Relaxed surfaces of AgTi2Cu (P4/nmm)

Miller indices refer to the conventional cell with roughly a = 3.0 Å, c = 13.8 Å. A slab's termination, or an adsorbate's site, needn't be the most stable one. Unless it was free, the lattice is the bulk crystal's, which may come from another functional.

A (100) slab (6 Ag, 6 Cu and 12 Ti atoms), relaxed in r2SCAN:
24
Lattice="3.019 0 0 0 13.7487 0 0 0 22.2475" pbc="T T F"
Cu 0.755 6.179 7.289
Ti 0.755 9.193 7.418
Ag 0.755 12.502 7.445
Ti 0.755 3.085 7.493
Ag 2.264 0.956 8.702
Cu 2.264 7.568 8.688
Ti 2.264 4.812 8.822
Ti 2.264 10.758 8.999
Ti 0.755 2.989 10.339
Cu 0.755 6.299 10.316
Ti 0.755 8.936 10.416
Ag 0.755 12.79 10.407
Ag 2.264 0.959 11.84
Ti 2.264 4.813 11.832
Cu 2.264 7.45 11.932
Ti 2.264 10.76 11.908
Ti 0.755 2.99 13.249
Ti 0.755 8.937 13.425
Ag 0.755 12.793 13.546
Cu 0.755 6.181 13.559
Ag 2.264 1.247 14.803
Ti 2.264 4.556 14.83
Ti 2.264 10.663 14.755
Cu 2.264 7.57 14.959

A (100) slab with F added as an adsorbate (12 Ag, 12 Cu, 1 F and 24 Ti atoms), relaxed in r2SCAN with the first 24 atoms held:
49
Lattice="6.038 0 0 0 13.7487 0 0 0 22.2475" pbc="T T F"
Cu 0.755 6.179 6.039
Cu 3.774 6.179 6.039
Ti 0.755 3.085 6.243
Ti 3.774 3.085 6.243
Ti 0.755 9.193 6.168
Ti 3.774 9.193 6.168
Ag 0.755 12.502 6.195
Ag 3.774 12.502 6.195
Cu 2.264 7.568 7.438
Cu 5.283 7.568 7.438
Ag 2.264 0.956 7.452
Ag 5.283 0.956 7.452
Ti 2.264 4.812 7.572
Ti 5.283 4.812 7.572
Ti 2.264 10.758 7.749
Ti 5.283 10.758 7.749
Ti 0.755 2.989 9.089
Ti 3.774 2.989 9.089
Cu 0.755 6.299 9.066
Cu 3.774 6.299 9.066
Ti 0.755 8.936 9.166
Ti 3.774 8.936 9.166
Ag 0.755 12.79 9.157
Ag 3.774 12.79 9.157
Ag 2.276 0.965 10.587
Ag 5.272 0.965 10.588
Ti 2.266 4.812 10.578
Ti 5.281 4.811 10.577
Cu 2.279 7.45 10.682
Cu 5.268 7.451 10.682
Ti 5.282 10.75 10.674
Ti 2.265 10.75 10.674
Ti 0.755 2.998 12.002
Ti 3.773 2.99 12.005
Ti 0.755 8.926 12.159
Ti 3.773 8.934 12.219
Ag 0.755 12.803 12.18
Cu 0.754 6.161 12.279
Cu 3.775 6.171 12.304
Ag 3.774 12.712 12.318
Ag 2.272 1.222 13.522
Ag 5.275 1.223 13.523
Ti 2.267 4.56 13.587
Ti 5.281 4.557 13.588
Ti 2.17 10.665 13.607
Ti 5.376 10.662 13.606
Cu 2.249 7.516 13.7
Cu 5.299 7.519 13.7
F 0.754 10.956 14.974

A (100) slab with F added as an adsorbate (12 Ag, 12 Cu, 1 F and 24 Ti atoms), relaxed in r2SCAN with the first 24 atoms held:
49
Lattice="6.038 0 0 0 13.7487 0 0 0 22.2475" pbc="T T F"
Cu 0.755 6.179 6.039
Cu 3.774 6.179 6.039
Ti 0.755 3.085 6.243
Ti 3.774 3.085 6.243
Ti 0.755 9.193 6.168
Ti 3.774 9.193 6.168
Ag 0.755 12.502 6.195
Ag 3.774 12.502 6.195
Cu 2.264 7.568 7.438
Cu 5.283 7.568 7.438
Ag 2.264 0.956 7.452
Ag 5.283 0.956 7.452
Ti 2.264 4.812 7.572
Ti 5.283 4.812 7.572
Ti 2.264 10.758 7.749
Ti 5.283 10.758 7.749
Ti 0.755 2.989 9.089
Ti 3.774 2.989 9.089
Cu 0.755 6.299 9.066
Cu 3.774 6.299 9.066
Ti 0.755 8.936 9.166
Ti 3.774 8.936 9.166
Ag 0.755 12.79 9.157
Ag 3.774 12.79 9.157
Ag 2.264 0.964 10.589
Ag 5.283 0.964 10.592
Ti 2.264 4.813 10.575
Ti 5.283 4.815 10.58
Cu 2.264 7.451 10.678
Cu 5.283 7.457 10.681
Ti 2.264 10.744 10.658
Ti 5.283 10.746 10.675
Ti 0.755 2.996 12
Ti 3.774 2.996 12
Ti 0.765 8.934 12.192
Ti 3.764 8.934 12.192
Cu 0.752 6.172 12.29
Cu 3.777 6.172 12.29
Ag 0.752 12.779 12.256
Ag 3.777 12.779 12.256
Ag 2.264 1.231 13.528
Ag 5.283 1.241 13.537
Ti 5.283 10.669 13.538
Ti 2.264 4.558 13.583
Ti 5.283 4.558 13.585
Ti 2.264 10.731 13.64
Cu 2.264 7.498 13.712
Cu 5.283 7.533 13.698
F 2.264 10.814 15.441
